Relaxed structures from a DFT study of the Σ61 (650)[001] symmetric tilt grain boundary in fcc Cu

They can include metastable forms and reference structures, such as a clean host or a free molecule. Learned potentials proposed many of the starting structures, and made any amorphous part.

One form of the boundary (Cu216), relaxed in r2SCAN:
216
Lattice="7.1513 0 0 1.7878 13.9634 0 0 0 24.9938" pbc="T T T"
Cu 1.786 8.995 0.424
Cu 5.365 8.998 0.418
Cu 7.152 0.116 0.649
Cu 1.785 11.535 0.625
Cu 5.366 11.533 0.628
Cu 3.575 0.114 0.65
Cu 3.575 2.656 0.677
Cu 7.152 2.661 0.674
Cu 3.576 5.19 0.851
Cu 7.15 5.177 0.876
Cu 3.576 7.647 1.408
Cu 7.151 7.647 1.41
Cu 3.571 10.149 1.812
Cu 7.156 10.151 1.811
Cu 1.787 1.272 1.906
Cu 5.364 1.271 1.905
Cu 3.576 12.691 1.892
Cu 7.151 12.692 1.893
Cu 1.792 3.814 1.987
Cu 5.359 3.813 1.987
Cu 1.788 6.316 2.391
Cu 5.364 6.316 2.388
Cu 1.788 8.773 2.947
Cu 5.365 8.787 2.922
Cu 1.789 11.308 3.121
Cu 5.363 11.303 3.124
Cu 1.789 13.85 3.148
Cu 5.363 13.848 3.149
Cu 3.579 2.428 3.173
Cu 7.148 2.43 3.171
Cu 3.577 4.968 3.374
Cu 7.15 4.966 3.38
Cu 3.585 7.44 3.998
Cu 7.143 7.439 4.001
Cu 3.561 9.925 4.329
Cu 7.167 9.924 4.329
Cu 1.788 1.051 4.402
Cu 5.365 1.05 4.4
Cu 3.573 12.468 4.395
Cu 7.156 12.466 4.394
Cu 1.788 3.585 4.461
Cu 5.364 3.599 4.474
Cu 1.789 6.111 4.923
Cu 5.364 6.102 4.949
Cu 5.365 8.582 5.476
Cu 1.788 8.487 5.568
Cu 1.789 11.074 5.641
Cu 5.365 11.104 5.629
Cu 1.788 13.649 5.649
Cu 5.366 13.656 5.648
Cu 3.578 2.235 5.662
Cu 7.151 2.234 5.661
Cu 3.562 4.765 5.803
Cu 7.167 4.766 5.806
Cu 3.844 7.118 6.775
Cu 6.883 7.118 6.778
Cu 1.788 0.909 6.898
Cu 5.366 0.909 6.9
Cu 1.788 3.463 6.928
Cu 5.365 3.471 6.923
Cu 3.595 9.726 6.866
Cu 7.134 9.726 6.868
Cu 3.577 12.31 6.896
Cu 7.153 12.31 6.896
Cu 1.788 6.083 7.442
Cu 3.577 2.167 8.147
Cu 7.152 2.167 8.148
Cu 3.576 4.707 8.146
Cu 7.152 4.707 8.149
Cu 1.788 8.473 8.091
Cu 1.789 11.007 8.144
Cu 1.789 13.577 8.148
Cu 5.365 13.577 8.147
Cu 5.364 8.473 8.204
Cu 5.365 11.007 8.151
Cu 5.364 6.083 8.854
Cu 1.79 0.909 9.395
Cu 5.364 0.909 9.397
Cu 1.789 3.471 9.372
Cu 5.364 3.463 9.367
Cu 3.559 9.726 9.428
Cu 7.17 9.726 9.429
Cu 3.577 12.31 9.399
Cu 7.153 12.31 9.399
Cu 3.308 7.118 9.517
Cu 7.42 7.118 9.52
Cu 3.591 4.766 10.489
Cu 7.137 4.765 10.492
Cu 3.575 2.234 10.634
Cu 7.154 2.235 10.633
Cu 5.363 13.649 10.646
Cu 1.79 13.656 10.647
Cu 5.364 8.487 10.727
Cu 1.789 11.104 10.666
Cu 5.364 11.074 10.654
Cu 1.789 8.582 10.819
Cu 1.788 6.102 11.346
Cu 5.365 6.111 11.372
Cu 1.788 3.599 11.821
Cu 5.364 3.585 11.834
Cu 1.789 1.05 11.895
Cu 5.363 1.051 11.893
Cu 3.58 12.466 11.901
Cu 7.149 12.468 11.9
Cu 3.591 9.924 11.966
Cu 7.137 9.925 11.966
Cu 3.567 7.439 12.294
Cu 7.161 7.44 12.297
Cu 3.574 4.966 12.915
Cu 7.153 4.968 12.921
Cu 3.573 2.43 13.125
Cu 7.155 2.428 13.122
Cu 1.788 13.848 13.146
Cu 5.365 13.85 13.147
Cu 1.788 11.303 13.171
Cu 5.365 11.308 13.174
Cu 5.363 8.773 13.348
Cu 1.789 8.787 13.373
Cu 1.788 6.316 13.907
Cu 5.363 6.316 13.904
Cu 1.783 3.813 14.308
Cu 5.368 3.814 14.308
Cu 1.788 1.271 14.39
Cu 5.363 1.272 14.389
Cu 3.575 12.692 14.402
Cu 7.152 12.691 14.403
Cu 7.147 10.149 14.483
Cu 3.58 10.151 14.484
Cu 3.575 7.647 14.885
Cu 7.152 7.647 14.887
Cu 3.575 5.177 15.419
Cu 7.152 5.19 15.444
Cu 3.576 0.116 15.646
Cu 7.15 0.114 15.645
Cu 3.576 2.661 15.621
Cu 7.15 2.656 15.618
Cu 1.791 11.533 15.667
Cu 5.36 11.535 15.67
Cu 1.789 8.998 15.877
Cu 5.362 8.995 15.871
Cu 1.796 6.524 16.498
Cu 5.354 6.523 16.495
Cu 1.772 4.039 16.826
Cu 5.378 4.039 16.825
Cu 1.784 1.497 16.891
Cu 5.366 1.495 16.892
Cu 3.574 12.913 16.897
Cu 7.152 12.913 16.899
Cu 3.575 10.364 16.971
Cu 7.151 10.379 16.958
Cu 3.575 7.862 17.446
Cu 7.15 7.852 17.419
Cu 3.574 5.381 17.973
Cu 3.573 0.308 18.145
Cu 7.152 0.314 18.146
Cu 3.574 2.86 18.125
Cu 7.15 2.889 18.138
Cu 7.151 5.477 18.065
Cu 1.788 11.729 18.158
Cu 5.361 11.729 18.159
Cu 1.773 9.197 18.303
Cu 5.377 9.199 18.3
Cu 2.056 6.845 19.275
Cu 5.095 6.846 19.272
Cu 1.787 1.654 19.393
Cu 5.362 1.654 19.392
Cu 1.805 4.237 19.364
Cu 5.345 4.238 19.363
Cu 3.574 10.492 19.42
Cu 7.151 10.5 19.425
Cu 3.574 13.054 19.397
Cu 7.151 13.054 19.395
Cu 7.151 7.88 19.938
Cu 3.574 0.387 20.644
Cu 7.15 0.387 20.645
Cu 3.574 2.956 20.648
Cu 7.15 2.956 20.641
Cu 7.151 5.49 20.588
Cu 1.787 9.257 20.646
Cu 5.363 9.257 20.643
Cu 1.787 11.796 20.645
Cu 5.362 11.796 20.644
Cu 3.575 5.49 20.701
Cu 3.575 7.88 21.35
Cu 1.787 1.654 21.896
Cu 5.362 1.654 21.896
Cu 1.769 4.238 21.926
Cu 5.38 4.237 21.924
Cu 3.575 10.5 21.864
Cu 7.15 10.492 21.869
Cu 3.575 13.054 21.894
Cu 7.149 13.054 21.892
Cu 1.519 6.846 22.017
Cu 5.631 6.845 22.014
Cu 1.802 9.199 22.989
Cu 5.348 9.197 22.986
Cu 3.576 0.314 23.143
Cu 7.149 0.308 23.144
Cu 1.785 11.729 23.13
Cu 5.364 11.729 23.131
Cu 3.575 2.889 23.151
Cu 7.15 2.86 23.163
Cu 3.575 5.477 23.224
Cu 7.15 5.381 23.316
Cu 7.151 7.862 23.843
Cu 3.574 7.852 23.869
Cu 3.575 10.379 24.331
Cu 7.151 10.364 24.318
Cu 1.79 1.495 24.397
Cu 5.359 1.497 24.398
Cu 3.576 12.913 24.39
Cu 7.15 12.913 24.392
Cu 1.802 4.039 24.463
Cu 5.348 4.039 24.462
Cu 1.778 6.523 24.794
Cu 5.372 6.524 24.791

The cleaved cell (Cu218), relaxed in r2SCAN:
218
Lattice="7.1513 0 0 1.7878 13.9634 0 0 0 38.1654" pbc="T T F"
Cu 3.578 4.57 6.821
Cu 7.154 4.564 6.816
Cu 3.578 2.089 6.999
Cu 7.154 2.087 7
Cu 1.791 13.554 7.121
Cu 5.366 13.555 7.122
Cu 1.792 11.021 7.246
Cu 5.364 11.021 7.245
Cu 1.788 8.461 7.46
Cu 5.368 8.462 7.462
Cu 1.787 5.947 7.782
Cu 5.369 5.947 7.781
Cu 1.79 3.442 8.047
Cu 5.365 3.443 8.048
Cu 1.791 0.93 8.208
Cu 5.366 0.93 8.208
Cu 3.578 12.369 8.307
Cu 7.154 12.37 8.307
Cu 3.578 9.837 8.455
Cu 7.154 9.841 8.454
Cu 3.578 7.317 8.746
Cu 7.154 7.319 8.761
Cu 3.578 4.834 9.224
Cu 7.154 4.829 9.219
Cu 3.578 2.315 9.454
Cu 7.153 2.315 9.457
Cu 1.791 13.757 9.567
Cu 5.367 13.757 9.568
Cu 1.792 11.226 9.674
Cu 5.365 11.225 9.673
Cu 1.787 8.69 9.881
Cu 5.369 8.69 9.882
Cu 1.785 6.192 10.291
Cu 5.37 6.192 10.29
Cu 1.791 3.685 10.61
Cu 5.363 3.685 10.611
Cu 1.788 1.17 10.764
Cu 5.364 1.169 10.763
Cu 3.578 12.604 10.849
Cu 7.154 12.605 10.85
Cu 3.578 10.069 10.988
Cu 7.153 10.072 10.984
Cu 3.577 7.548 11.284
Cu 7.154 7.546 11.324
Cu 7.152 5.046 11.741
Cu 3.576 5.061 11.75
Cu 3.575 2.55 11.981
Cu 7.152 2.551 11.986
Cu 3.576 0.028 12.076
Cu 7.153 0.028 12.076
Cu 1.792 11.457 12.159
Cu 5.364 11.457 12.158
Cu 1.782 8.915 12.355
Cu 5.374 8.914 12.355
Cu 1.776 6.403 12.825
Cu 5.377 6.403 12.824
Cu 1.796 3.921 13.169
Cu 5.355 3.922 13.169
Cu 1.788 1.409 13.297
Cu 5.363 1.41 13.295
Cu 3.577 12.841 13.358
Cu 7.153 12.846 13.355
Cu 3.578 10.299 13.466
Cu 7.153 10.305 13.461
Cu 3.577 7.767 13.732
Cu 7.152 7.754 13.855
Cu 3.574 5.313 14.348
Cu 7.151 5.266 14.315
Cu 3.574 2.791 14.536
Cu 7.15 2.787 14.543
Cu 3.575 0.264 14.597
Cu 7.151 0.265 14.599
Cu 1.782 11.692 14.643
Cu 5.37 11.692 14.644
Cu 1.768 9.138 14.8
Cu 5.385 9.138 14.801
Cu 1.75 6.623 15.421
Cu 5.397 6.621 15.42
Cu 1.791 1.635 15.842
Cu 5.355 1.635 15.84
Cu 1.811 4.161 15.765
Cu 5.337 4.161 15.764
Cu 3.574 10.538 15.912
Cu 7.151 10.5 15.932
Cu 3.574 13.06 15.868
Cu 7.149 13.057 15.866
Cu 3.576 8.013 16.08
Cu 7.147 7.959 16.422
Cu 7.15 5.477 16.929
Cu 3.574 0.444 17.123
Cu 7.147 0.437 17.123
Cu 3.573 3.028 17.114
Cu 7.147 2.982 17.104
Cu 3.57 5.658 17.064
Cu 1.777 11.851 17.133
Cu 5.367 11.853 17.132
Cu 1.809 9.3 17.199
Cu 5.336 9.304 17.2
Cu 1.79 1.756 18.377
Cu 5.354 1.756 18.376
Cu 1.778 4.35 18.378
Cu 5.365 4.353 18.377
Cu 1.394 6.941 18.374
Cu 5.749 6.939 18.371
Cu 3.573 7.952 18.372
Cu 3.571 10.61 18.372
Cu 7.149 10.558 18.373
Cu 7.146 13.149 18.374
Cu 3.573 13.152 18.372
Cu 1.806 9.298 19.547
Cu 5.336 9.303 19.547
Cu 3.573 0.442 19.643
Cu 7.147 0.436 19.644
Cu 1.776 11.85 19.62
Cu 5.367 11.852 19.62
Cu 3.572 3.027 19.66
Cu 7.147 2.982 19.672
Cu 3.57 5.654 19.705
Cu 7.148 5.479 19.833
Cu 7.144 7.954 20.33
Cu 3.574 8.011 20.665
Cu 3.572 10.536 20.835
Cu 7.148 10.498 20.817
Cu 1.791 1.636 20.915
Cu 5.354 1.636 20.916
Cu 3.573 13.059 20.88
Cu 7.148 13.058 20.885
Cu 1.809 4.16 20.999
Cu 5.336 4.16 20.997
Cu 1.751 6.622 21.347
Cu 5.392 6.619 21.351
Cu 1.764 9.137 21.945
Cu 5.382 9.137 21.946
Cu 1.78 11.69 22.109
Cu 5.367 11.69 22.107
Cu 3.573 0.262 22.169
Cu 7.15 0.263 22.167
Cu 3.574 2.788 22.241
Cu 7.149 2.783 22.234
Cu 3.572 5.305 22.421
Cu 7.15 5.261 22.451
Cu 7.149 7.75 22.892
Cu 3.575 7.761 23.011
Cu 3.576 10.297 23.276
Cu 7.15 10.304 23.283
Cu 3.575 12.843 23.388
Cu 7.151 12.846 23.393
Cu 1.787 1.41 23.461
Cu 5.363 1.41 23.461
Cu 1.794 3.92 23.601
Cu 5.354 3.921 23.597
Cu 1.775 6.401 23.945
Cu 5.375 6.4 23.946
Cu 1.779 8.915 24.388
Cu 5.372 8.913 24.393
Cu 1.791 11.454 24.596
Cu 5.362 11.455 24.593
Cu 3.576 0.026 24.693
Cu 7.151 0.026 24.694
Cu 3.575 2.548 24.801
Cu 7.151 2.548 24.796
Cu 7.152 5.041 25.033
Cu 3.574 5.053 25.024
Cu 7.153 7.54 25.42
Cu 3.575 7.541 25.454
Cu 3.579 10.066 25.75
Cu 7.149 10.07 25.756
Cu 3.575 12.605 25.894
Cu 7.152 12.604 25.895
Cu 1.788 1.168 25.993
Cu 5.363 1.172 25.997
Cu 1.789 3.683 26.169
Cu 5.361 3.684 26.162
Cu 1.785 6.181 26.492
Cu 5.367 6.182 26.49
Cu 1.786 8.697 26.866
Cu 5.366 8.686 26.879
Cu 1.789 11.219 27.091
Cu 5.363 11.219 27.091
Cu 1.787 13.75 27.211
Cu 5.364 13.749 27.211
Cu 3.571 2.308 27.341
Cu 7.155 2.309 27.339
Cu 3.572 4.822 27.575
Cu 7.156 4.819 27.577
Cu 3.562 7.325 27.938
Cu 7.165 7.325 27.928
Cu 3.58 9.841 28.234
Cu 7.149 9.841 28.237
Cu 3.578 12.373 28.393
Cu 7.151 12.372 28.393
Cu 1.788 0.934 28.51
Cu 5.364 0.936 28.513
Cu 5.363 3.446 28.681
Cu 1.789 3.461 28.7
Cu 5.365 5.964 28.987
Cu 1.788 5.952 29.062
Cu 1.788 8.462 29.401
Cu 5.365 8.461 29.425
Cu 1.789 10.989 29.628
Cu 5.364 10.985 29.634
Cu 1.787 13.513 29.76
Cu 5.365 13.511 29.761
Cu 3.579 2.069 29.897
Cu 7.148 2.069 29.899
Cu 3.554 4.582 30.121
Cu 7.174 4.581 30.12
Cu 3.566 7.081 30.4
Cu 7.162 7.081 30.396
Cu 3.568 9.623 30.659
Cu 7.161 9.623 30.662
Cu 3.575 12.167 30.831
Cu 7.153 12.168 30.831
Cu 1.788 0.713 30.961
Cu 5.364 0.725 30.961
Cu 1.789 3.189 31.115
Cu 5.363 3.223 31.129
Cu 5.364 5.682 31.35

The cleaved cell (Cu218), relaxed in r2SCAN:
218
Lattice="7.1513 0 0 1.7878 13.9634 0 0 0 38.1654" pbc="T T F"
Cu 3.572 4.575 6.672
Cu 7.156 4.565 6.666
Cu 3.571 2.097 6.846
Cu 7.158 2.088 6.847
Cu 1.79 13.555 6.967
Cu 5.362 13.582 6.967
Cu 1.79 11.005 7.098
Cu 5.361 11.096 7.095
Cu 1.785 8.464 7.315
Cu 1.784 5.96 7.634
Cu 5.369 5.908 7.676
Cu 1.788 3.447 7.899
Cu 5.365 3.433 7.892
Cu 1.787 0.935 8.061
Cu 5.366 0.934 8.056
Cu 3.57 12.373 8.153
Cu 7.158 12.375 8.151
Cu 3.599 9.834 8.296
Cu 7.126 9.837 8.294
Cu 3.585 7.32 8.598
Cu 7.145 7.322 8.616
Cu 3.572 4.837 9.074
Cu 7.158 4.831 9.07
Cu 3.578 2.318 9.303
Cu 7.151 2.318 9.307
Cu 1.789 13.757 9.414
Cu 5.365 13.758 9.417
Cu 1.789 11.228 9.517
Cu 5.364 11.21 9.503
Cu 5.365 8.682 9.637
Cu 1.786 8.692 9.709
Cu 1.784 6.189 10.147
Cu 5.368 6.207 10.128
Cu 1.791 3.687 10.458
Cu 5.362 3.689 10.46
Cu 1.786 1.171 10.612
Cu 5.365 1.171 10.611
Cu 3.579 12.605 10.693
Cu 7.149 12.604 10.693
Cu 3.583 10.063 10.816
Cu 7.145 10.064 10.811
Cu 3.58 7.554 11.116
Cu 7.15 7.55 11.158
Cu 7.149 5.048 11.589
Cu 3.578 5.062 11.599
Cu 3.574 2.552 11.828
Cu 7.152 2.555 11.834
Cu 3.575 0.031 11.923
Cu 7.152 0.028 11.92
Cu 1.79 11.454 11.992
Cu 5.363 11.456 11.988
Cu 1.78 8.915 12.18
Cu 5.373 8.914 12.173
Cu 1.775 6.406 12.667
Cu 5.377 6.405 12.66
Cu 1.796 3.925 13.016
Cu 5.353 3.922 13.018
Cu 1.788 1.411 13.143
Cu 5.364 1.412 13.14
Cu 3.575 12.843 13.2
Cu 7.153 12.846 13.197
Cu 3.578 10.299 13.296
Cu 7.151 10.304 13.29
Cu 3.577 7.769 13.562
Cu 7.15 7.756 13.688
Cu 3.573 5.317 14.191
Cu 7.15 5.266 14.157
Cu 3.576 0.265 14.44
Cu 7.151 0.266 14.442
Cu 3.573 2.792 14.381
Cu 7.15 2.788 14.39
Cu 1.782 11.691 14.477
Cu 5.369 11.691 14.475
Cu 1.767 9.138 14.63
Cu 5.383 9.139 14.628
Cu 1.748 6.624 15.261
Cu 5.398 6.623 15.254
Cu 1.811 4.162 15.611
Cu 5.335 4.164 15.608
Cu 1.791 1.635 15.686
Cu 5.355 1.637 15.685
Cu 3.573 10.537 15.744
Cu 3.574 13.061 15.708
Cu 7.149 13.058 15.706
Cu 7.15 10.5 15.762
Cu 3.576 8.013 15.911
Cu 7.145 7.961 16.256
Cu 7.148 5.479 16.77
Cu 7.147 2.983 16.948
Cu 3.571 5.659 16.904
Cu 3.574 0.444 16.965
Cu 7.146 0.437 16.966
Cu 3.574 3.028 16.958
Cu 1.81 9.3 17.031
Cu 5.335 9.304 17.032
Cu 1.777 11.85 16.968
Cu 5.368 11.853 16.966
Cu 1.79 1.756 18.219
Cu 5.354 1.756 18.22
Cu 1.778 4.352 18.22
Cu 5.366 4.353 18.22
Cu 1.395 6.942 18.209
Cu 5.748 6.94 18.209
Cu 3.573 7.955 18.204
Cu 3.571 10.611 18.205
Cu 7.149 10.557 18.205
Cu 7.146 13.148 18.213
Cu 3.573 13.152 18.212
Cu 1.807 9.301 19.38
Cu 5.337 9.304 19.379
Cu 3.573 0.442 19.484
Cu 7.147 0.437 19.485
Cu 3.572 3.026 19.503
Cu 7.148 2.982 19.513
Cu 3.57 5.655 19.541
Cu 1.776 11.851 19.456
Cu 5.367 11.853 19.454
Cu 7.15 5.481 19.672
Cu 7.145 7.957 20.167
Cu 3.574 8.012 20.497
Cu 7.149 10.5 20.649
Cu 3.573 10.537 20.668
Cu 3.573 13.059 20.721
Cu 7.148 13.058 20.725
Cu 1.791 1.635 20.757
Cu 5.355 1.636 20.758
Cu 1.809 4.16 20.84
Cu 5.337 4.161 20.839
Cu 1.752 6.622 21.183
Cu 5.393 6.62 21.183
Cu 1.766 9.138 21.778
Cu 5.383 9.139 21.78
Cu 1.78 11.692 21.945
Cu 5.368 11.692 21.944
Cu 3.573 0.262 22.01
Cu 7.15 0.263 22.009
Cu 3.574 2.789 22.084
Cu 7.149 2.783 22.075
Cu 3.573 5.306 22.261
Cu 7.151 5.261 22.289
Cu 7.15 7.75 22.726
Cu 3.576 7.762 22.843
Cu 3.577 10.299 23.108
Cu 7.15 10.306 23.114
Cu 3.576 12.843 23.229
Cu 7.152 12.847 23.235
Cu 1.788 1.41 23.303
Cu 5.363 1.409 23.303
Cu 1.794 3.921 23.442
Cu 5.355 3.92 23.439
Cu 1.776 6.401 23.779
Cu 5.375 6.399 23.776
Cu 1.78 8.917 24.22
Cu 5.374 8.913 24.224
Cu 1.792 11.456 24.431
Cu 5.363 11.456 24.431
Cu 3.576 0.027 24.535
Cu 7.153 0.026 24.538
Cu 3.577 2.548 24.643
Cu 7.15 2.548 24.639
Cu 7.152 5.042 24.872
Cu 3.576 5.054 24.865
Cu 3.575 7.542 25.287
Cu 7.155 7.54 25.253
Cu 3.578 10.069 25.579
Cu 7.152 10.073 25.585
Cu 3.578 12.605 25.739
Cu 7.152 12.604 25.739
Cu 1.789 1.169 25.838
Cu 5.365 1.172 25.84
Cu 1.79 3.681 26.008
Cu 5.362 3.685 26.007
Cu 1.786 6.181 26.328
Cu 5.368 6.182 26.321
Cu 1.787 8.697 26.697
Cu 5.368 8.69 26.698
Cu 1.791 11.224 26.928
Cu 5.365 11.218 26.933
Cu 5.366 13.75 27.056
Cu 1.788 13.751 27.056
Cu 3.573 2.308 27.185
Cu 7.156 2.31 27.183
Cu 3.569 4.821 27.415
Cu 7.159 4.819 27.417
Cu 3.56 7.32 27.776
Cu 7.17 7.321 27.765
Cu 3.568 9.85 28.065
Cu 7.164 9.851 28.067
Cu 3.579 12.375 28.24
Cu 7.153 12.374 28.24
Cu 1.789 0.936 28.354
Cu 5.365 0.937 28.357
Cu 5.364 3.445 28.527
Cu 1.789 3.461 28.542
Cu 5.366 5.949 28.817
Cu 1.789 5.954 28.906
Cu 1.789 8.469 29.232
Cu 5.367 8.48 29.158
Cu 1.79 10.982 29.476
Cu 5.366 10.993 29.477
Cu 1.789 13.515 29.607
Cu 5.367 13.514 29.61
Cu 3.581 2.072 29.744
Cu 7.149 2.072 29.745
Cu 3.562 4.585 29.959
Cu 7.168 4.585 29.961
Cu 3.544 7.084 30.266
Cu 7.184 7.084 30.261
Cu 3.584 9.613 30.526
Cu 7.149 9.613 30.529
Cu 3.572 12.165 30.677
Cu 7.16 12.167 30.678
Cu 1.789 0.717 30.805
Cu 5.366 0.729 30.806
Cu 1.79 3.197 30.957
Cu 5.364 3.236 30.974
Cu 5.363 5.709 31.225
Cu 5.366 8.169 31.499
